Relaxed surfaces of Co2Ni5 (C2/c)

Miller indices refer to the conventional cell with roughly a = 11.0 Å, b = 4.3 Å, c = 6.4 Å, beta = 93.3°. A slab's termination, or an adsorbate's site, needn't be the most stable one. Unless it was free, the lattice is the bulk crystal's, which may come from another functional.

A (201) slab with H added as an adsorbate (Co24HNi60, net moment 89.9 μB), relaxed in r2SCAN with the first 42 atoms held:
85
Lattice="8.5923 0 0 -2.1481 8.5735 0 0 0 24.0828" pbc="T T F"
Co 2.843 1.203 5.842
Co 7.139 1.203 5.842
Ni 0.702 2.434 5.801
Ni 4.998 2.434 5.801
Ni 2.855 3.672 5.79
Ni 7.151 3.672 5.79
Ni 0.692 4.881 5.792
Ni 4.988 4.881 5.792
Ni -1.439 6.111 5.785
Ni 2.857 6.111 5.785
Co 0.684 7.346 5.822
Co 4.98 7.346 5.822
Ni -1.45 8.556 5.803
Ni 2.846 8.556 5.803
Ni 1.423 1.221 7.787
Ni 5.719 1.221 7.787
Ni 3.588 2.452 7.773
Ni 7.884 2.452 7.773
Ni 1.449 3.673 7.792
Ni 5.745 3.673 7.792
Co -0.7 4.895 7.78
Co 3.596 4.895 7.78
Ni 1.447 6.107 7.763
Ni 5.743 6.107 7.763
Co -0.706 7.34 7.766
Co 3.59 7.34 7.766
Ni 1.443 8.545 7.774
Ni 5.74 8.545 7.774
Ni 2.849 1.231 9.793
Ni 7.145 1.231 9.793
Co 0.689 2.448 9.802
Co 4.985 2.448 9.802
Ni 2.841 3.673 9.79
Ni 7.137 3.673 9.79
Co 0.694 4.891 9.782
Co 4.99 4.891 9.782
Ni -1.451 6.106 9.772
Ni 2.845 6.106 9.772
Ni 0.702 7.339 9.792
Ni 4.998 7.339 9.792
Ni -1.442 8.566 9.792
Ni 2.854 8.566 9.792
Co 7.898 0.001 11.801
Ni 1.455 1.217 11.792
Ni 5.751 1.217 11.793
Co 3.608 2.443 11.781
Co 7.905 2.44 11.782
Ni 1.448 3.66 11.792
Ni 5.742 3.659 11.788
Ni -0.707 4.898 11.789
Ni 3.587 4.898 11.793
Ni 1.445 6.125 11.792
Ni 5.741 6.126 11.79
Ni -0.697 7.357 11.811
Ni 3.598 7.356 11.81
Co 1.455 8.573 11.802
Co 0.702 0.001 13.802
Co 4.993 0.003 13.804
Ni 2.849 1.221 13.786
Ni 7.134 1.225 13.796
Ni 0.706 2.44 13.813
Ni 5.007 2.448 13.8
Ni 2.876 3.665 13.806
Ni 7.169 3.675 13.792
Ni 0.705 4.921 13.803
Ni 4.998 4.926 13.806
Co -1.444 6.129 13.813
Co 2.85 6.131 13.818
Ni 0.703 7.364 13.828
Ni 4.997 7.365 13.82
Co 1.45 3.687 15.737
Co 5.751 3.701 15.737
Ni 7.899 0.009 15.788
Ni 1.423 1.218 15.79
Ni 5.746 1.22 15.815
Ni 3.587 2.459 15.813
Ni 7.891 2.466 15.779
Ni -0.696 4.913 15.775
Ni 3.598 4.908 15.776
Co 1.464 6.112 15.764
Co 5.761 6.118 15.759
Ni 3.597 7.341 15.794
Ni -0.717 7.354 15.795
Ni 1.445 8.57 15.818
H 4.322 1.231 16.754

A (201) slab with H added as an adsorbate (Co24HNi60, net moment 90 μB), relaxed in r2SCAN with the first 42 atoms held:
85
Lattice="8.5923 0 0 -2.1481 8.5735 0 0 0 24.0828" pbc="T T F"
Co 2.843 1.203 5.842
Co 7.139 1.203 5.842
Ni 0.702 2.434 5.801
Ni 4.998 2.434 5.801
Ni 2.855 3.672 5.79
Ni 7.151 3.672 5.79
Ni 0.692 4.881 5.792
Ni 4.988 4.881 5.792
Ni -1.439 6.111 5.785
Ni 2.857 6.111 5.785
Co 0.684 7.346 5.822
Co 4.98 7.346 5.822
Ni -1.45 8.556 5.803
Ni 2.846 8.556 5.803
Ni 1.423 1.221 7.787
Ni 5.719 1.221 7.787
Ni 3.588 2.452 7.773
Ni 7.884 2.452 7.773
Ni 1.449 3.673 7.792
Ni 5.745 3.673 7.792
Co -0.7 4.895 7.78
Co 3.596 4.895 7.78
Ni 1.447 6.107 7.763
Ni 5.743 6.107 7.763
Co -0.706 7.34 7.766
Co 3.59 7.34 7.766
Ni 1.443 8.545 7.774
Ni 5.74 8.545 7.774
Ni 2.849 1.231 9.793
Ni 7.145 1.231 9.793
Co 0.689 2.448 9.802
Co 4.985 2.448 9.802
Ni 2.841 3.673 9.79
Ni 7.137 3.673 9.79
Co 0.694 4.891 9.782
Co 4.99 4.891 9.782
Ni -1.451 6.106 9.772
Ni 2.845 6.106 9.772
Ni 0.702 7.339 9.792
Ni 4.998 7.339 9.792
Ni -1.442 8.566 9.792
Ni 2.854 8.566 9.792
Ni 1.454 1.217 11.791
Ni 5.751 1.219 11.793
Co 3.607 2.442 11.783
Co 7.902 2.445 11.779
Ni 1.447 3.658 11.792
Ni 5.744 3.659 11.791
Ni -0.706 4.899 11.792
Ni 3.589 4.897 11.788
Ni 1.444 6.125 11.792
Ni 5.742 6.123 11.791
Ni -0.7 7.357 11.81
Ni 3.598 7.356 11.811
Co 1.453 8.572 11.8
Co 5.75 8.572 11.803
Co 0.705 0.007 13.81
Ni 2.844 1.222 13.786
Ni 7.145 1.225 13.789
Ni 0.711 2.444 13.8
Ni 4.997 2.441 13.821
Ni 2.871 3.671 13.79
Ni 7.174 3.674 13.799
Ni 0.713 4.912 13.822
Ni 5.001 4.92 13.809
Co -1.441 6.128 13.814
Co 2.853 6.125 13.816
Ni 0.701 7.361 13.819
Ni 5 7.359 13.818
Co 2.849 8.573 13.8
Co 5.75 3.689 15.737
Ni 7.898 0.007 15.786
Ni 1.431 1.211 15.819
Ni 5.737 1.212 15.791
Ni 3.603 2.463 15.809
Ni 7.868 2.455 15.776
Co 1.449 3.697 15.783
Ni -0.697 4.906 15.779
Ni 3.607 4.923 15.772
Co 1.465 6.129 15.759
Co 5.766 6.117 15.761
Ni -0.709 7.352 15.794
Ni 3.593 7.358 15.797
Ni 1.464 8.568 15.784
H 2.212 2.404 16.754

A (201) slab with H added as an adsorbate (Co24HNi60, net moment 90.1 μB), relaxed in r2SCAN with the first 42 atoms held:
85
Lattice="8.5923 0 0 -2.1481 8.5735 0 0 0 24.0828" pbc="T T F"
Co 2.843 1.203 5.842
Co 7.139 1.203 5.842
Ni 0.702 2.434 5.801
Ni 4.998 2.434 5.801
Ni 2.855 3.672 5.79
Ni 7.151 3.672 5.79
Ni 0.692 4.881 5.792
Ni 4.988 4.881 5.792
Ni -1.439 6.111 5.785
Ni 2.857 6.111 5.785
Co 0.684 7.346 5.822
Co 4.98 7.346 5.822
Ni -1.45 8.556 5.803
Ni 2.846 8.556 5.803
Ni 1.423 1.221 7.787
Ni 5.719 1.221 7.787
Ni 3.588 2.452 7.773
Ni 7.884 2.452 7.773
Ni 1.449 3.673 7.792
Ni 5.745 3.673 7.792
Co -0.7 4.895 7.78
Co 3.596 4.895 7.78
Ni 1.447 6.107 7.763
Ni 5.743 6.107 7.763
Co -0.706 7.34 7.766
Co 3.59 7.34 7.766
Ni 1.443 8.545 7.774
Ni 5.74 8.545 7.774
Ni 2.849 1.231 9.793
Ni 7.145 1.231 9.793
Co 0.689 2.448 9.802
Co 4.985 2.448 9.802
Ni 2.841 3.673 9.79
Ni 7.137 3.673 9.79
Co 0.694 4.891 9.782
Co 4.99 4.891 9.782
Ni -1.451 6.106 9.772
Ni 2.845 6.106 9.772
Ni 0.702 7.339 9.792
Ni 4.998 7.339 9.792
Ni -1.442 8.566 9.792
Ni 2.854 8.566 9.792
Co 3.599 0 11.8
Ni 1.454 1.218 11.79
Ni 5.751 1.218 11.793
Co 3.607 2.443 11.779
Co 7.905 2.444 11.781
Ni 1.448 3.661 11.79
Ni 5.744 3.662 11.792
Ni -0.708 4.9 11.789
Ni 3.59 4.898 11.796
Ni 1.446 6.124 11.793
Ni 5.742 6.122 11.793
Ni -0.697 7.357 11.809
Ni 3.597 7.356 11.808
Co 5.749 8.572 11.801
Co 0.703 0.003 13.796
Co 4.996 0.001 13.801
Ni 2.846 1.224 13.789
Ni 7.148 1.223 13.786
Ni 5.001 2.444 13.81
Ni 0.718 2.455 13.817
Ni 2.867 3.675 13.797
Ni 7.173 3.674 13.795
Ni 0.708 4.924 13.809
Ni 4.99 4.922 13.824
Co -1.44 6.129 13.814
Co 2.85 6.13 13.823
Ni 0.703 7.353 13.824
Ni 4.997 7.362 13.817
Co 5.756 3.685 15.739
Ni 3.612 0.015 15.787
Ni 7.911 0.013 15.786
Ni 1.45 1.218 15.786
Ni 5.748 1.223 15.792
Ni 3.616 2.445 15.772
Ni 7.895 2.458 15.779
Co 1.445 3.678 15.794
Ni -0.712 4.912 15.771
Ni 3.616 4.909 15.817
Co 1.46 6.124 15.8
Co 5.766 6.127 15.756
Ni -0.699 7.356 15.794
Ni 3.602 7.369 15.792
H 2.237 4.896 16.793

A (201) slab with S added as an adsorbate (Co24Ni60S, net moment 89.9 μB), relaxed in r2SCAN with the first 42 atoms held:
85
Lattice="8.5923 0 0 -2.1481 8.5735 0 0 0 24.0828" pbc="T T F"
Co 2.843 1.203 5.842
Co 7.139 1.203 5.842
Ni 0.702 2.434 5.801
Ni 4.998 2.434 5.801
Ni 2.855 3.672 5.79
Ni 7.151 3.672 5.79
Ni 0.692 4.881 5.792
Ni 4.988 4.881 5.792
Ni -1.439 6.111 5.785
Ni 2.857 6.111 5.785
Co 0.684 7.346 5.822
Co 4.98 7.346 5.822
Ni -1.45 8.556 5.803
Ni 2.846 8.556 5.803
Ni 1.423 1.221 7.787
Ni 5.719 1.221 7.787
Ni 3.588 2.452 7.773
Ni 7.884 2.452 7.773
Ni 1.449 3.673 7.792
Ni 5.745 3.673 7.792
Co -0.7 4.895 7.78
Co 3.596 4.895 7.78
Ni 1.447 6.107 7.763
Ni 5.743 6.107 7.763
Co -0.706 7.34 7.766
Co 3.59 7.34 7.766
Ni 1.443 8.545 7.774
Ni 5.74 8.545 7.774
Ni 2.849 1.231 9.793
Ni 7.145 1.231 9.793
Co 0.689 2.448 9.802
Co 4.985 2.448 9.802
Ni 2.841 3.673 9.79
Ni 7.137 3.673 9.79
Co 0.694 4.891 9.782
Co 4.99 4.891 9.782
Ni -1.451 6.106 9.772
Ni 2.845 6.106 9.772
Ni 0.702 7.339 9.792
Ni 4.998 7.339 9.792
Ni -1.442 8.566 9.792
Ni 2.854 8.566 9.792
Co 3.602 0.002 11.804
Ni 1.455 1.218 11.803
Ni 5.755 1.218 11.788
Co 3.607 2.443 11.79
Co 7.908 2.443 11.785
Ni 1.449 3.657 11.794
Ni 5.744 3.658 11.787
Ni -0.708 4.9 11.788
Ni 3.586 4.894 11.793
Ni 1.443 6.126 11.789
Ni 5.741 6.123 11.789
Ni -0.698 7.355 11.806
Ni 3.595 7.357 11.809
Co 5.748 8.57 11.796
Co 0.696 0.007 13.794
Co 4.992 0.004 13.801
Ni 2.846 1.232 13.808
Ni 7.149 1.221 13.782
Ni 0.721 2.446 13.828
Ni 5.011 2.446 13.809
Ni 2.86 3.671 13.815
Ni 7.175 3.673 13.795
Ni 0.707 4.924 13.798
Ni 4.994 4.917 13.808
Co -1.447 6.13 13.807
Co 2.849 6.128 13.815
Ni 0.697 7.373 13.818
Ni 4.995 7.358 13.812
Co 5.758 3.685 15.733
Co 1.456 6.126 15.748
Ni 5.749 1.205 15.78
Ni 7.859 2.455 15.78
Co 1.427 3.719 15.804
Ni -0.707 4.908 15.771
Ni 3.607 4.924 15.781
Co 5.758 6.111 15.757
Ni -0.718 7.341 15.784
Ni 3.592 7.352 15.793
Ni 1.469 8.551 15.797
Ni 5.744 8.561 15.778
Ni 1.416 1.18 15.857
Ni 3.658 2.462 15.856
S 2.181 2.461 17.415

A (201) slab with S added as an adsorbate (Co24Ni60S, net moment 90.1 μB), relaxed in r2SCAN with the first 42 atoms held:
85
Lattice="8.5923 0 0 -2.1481 8.5735 0 0 0 24.0828" pbc="T T F"
Co 2.843 1.203 5.842
Co 7.139 1.203 5.842
Ni 0.702 2.434 5.801
Ni 4.998 2.434 5.801
Ni 2.855 3.672 5.79
Ni 7.151 3.672 5.79
Ni 0.692 4.881 5.792
Ni 4.988 4.881 5.792
Ni -1.439 6.111 5.785
Ni 2.857 6.111 5.785
Co 0.684 7.346 5.822
Co 4.98 7.346 5.822
Ni -1.45 8.556 5.803
Ni 2.846 8.556 5.803
Ni 1.423 1.221 7.787
Ni 5.719 1.221 7.787
Ni 3.588 2.452 7.773
Ni 7.884 2.452 7.773
Ni 1.449 3.673 7.792
Ni 5.745 3.673 7.792
Co -0.7 4.895 7.78
Co 3.596 4.895 7.78
Ni 1.447 6.107 7.763
Ni 5.743 6.107 7.763
Co -0.706 7.34 7.766
Co 3.59 7.34 7.766
Ni 1.443 8.545 7.774
Ni 5.74 8.545 7.774
Ni 2.849 1.231 9.793
Ni 7.145 1.231 9.793
Co 0.689 2.448 9.802
Co 4.985 2.448 9.802
Ni 2.841 3.673 9.79
Ni 7.137 3.673 9.79
Co 0.694 4.891 9.782
Co 4.99 4.891 9.782
Ni -1.451 6.106 9.772
Ni 2.845 6.106 9.772
Ni 0.702 7.339 9.792
Ni 4.998 7.339 9.792
Ni -1.442 8.566 9.792
Ni 2.854 8.566 9.792
Co 3.601 0.003 11.797
Ni 1.455 1.219 11.79
Ni 5.75 1.219 11.792
Co 3.605 2.448 11.784
Co 7.904 2.444 11.778
Ni 1.45 3.662 11.793
Ni 5.747 3.662 11.786
Ni -0.703 4.902 11.792
Ni 3.587 4.898 11.803
Ni 1.449 6.126 11.799
Ni 5.745 6.123 11.789
Ni -0.696 7.359 11.806
Ni 3.597 7.354 11.814
Co 5.75 8.573 11.802
Co 0.703 0 13.791
Ni 2.85 1.226 13.788
Ni 7.145 1.219 13.786
Ni 0.713 2.448 13.802
Ni 4.999 2.445 13.806
Ni 2.861 3.679 13.818
Ni 7.179 3.677 13.785
Ni 0.726 4.919 13.829
Ni 5.001 4.917 13.813
Co -1.431 6.128 13.807
Co 2.852 6.121 13.84
Ni 0.707 7.358 13.812
Ni 4.998 7.357 13.819
Co 2.847 8.571 13.802
Co 5.775 3.679 15.731
Co 5.787 6.133 15.749
Ni 3.61 0.017 15.781
Ni 7.909 0.009 15.785
Ni 1.448 1.201 15.778
Ni 5.745 1.222 15.789
Ni 3.62 2.44 15.789
Ni 7.896 2.447 15.766
Co 1.434 3.653 15.821
Ni -0.712 4.905 15.767
Co 1.446 6.152 15.83
Ni -0.701 7.358 15.789
Ni 3.606 7.376 15.8
Ni 3.681 4.907 15.855
S 2.233 4.891 17.451
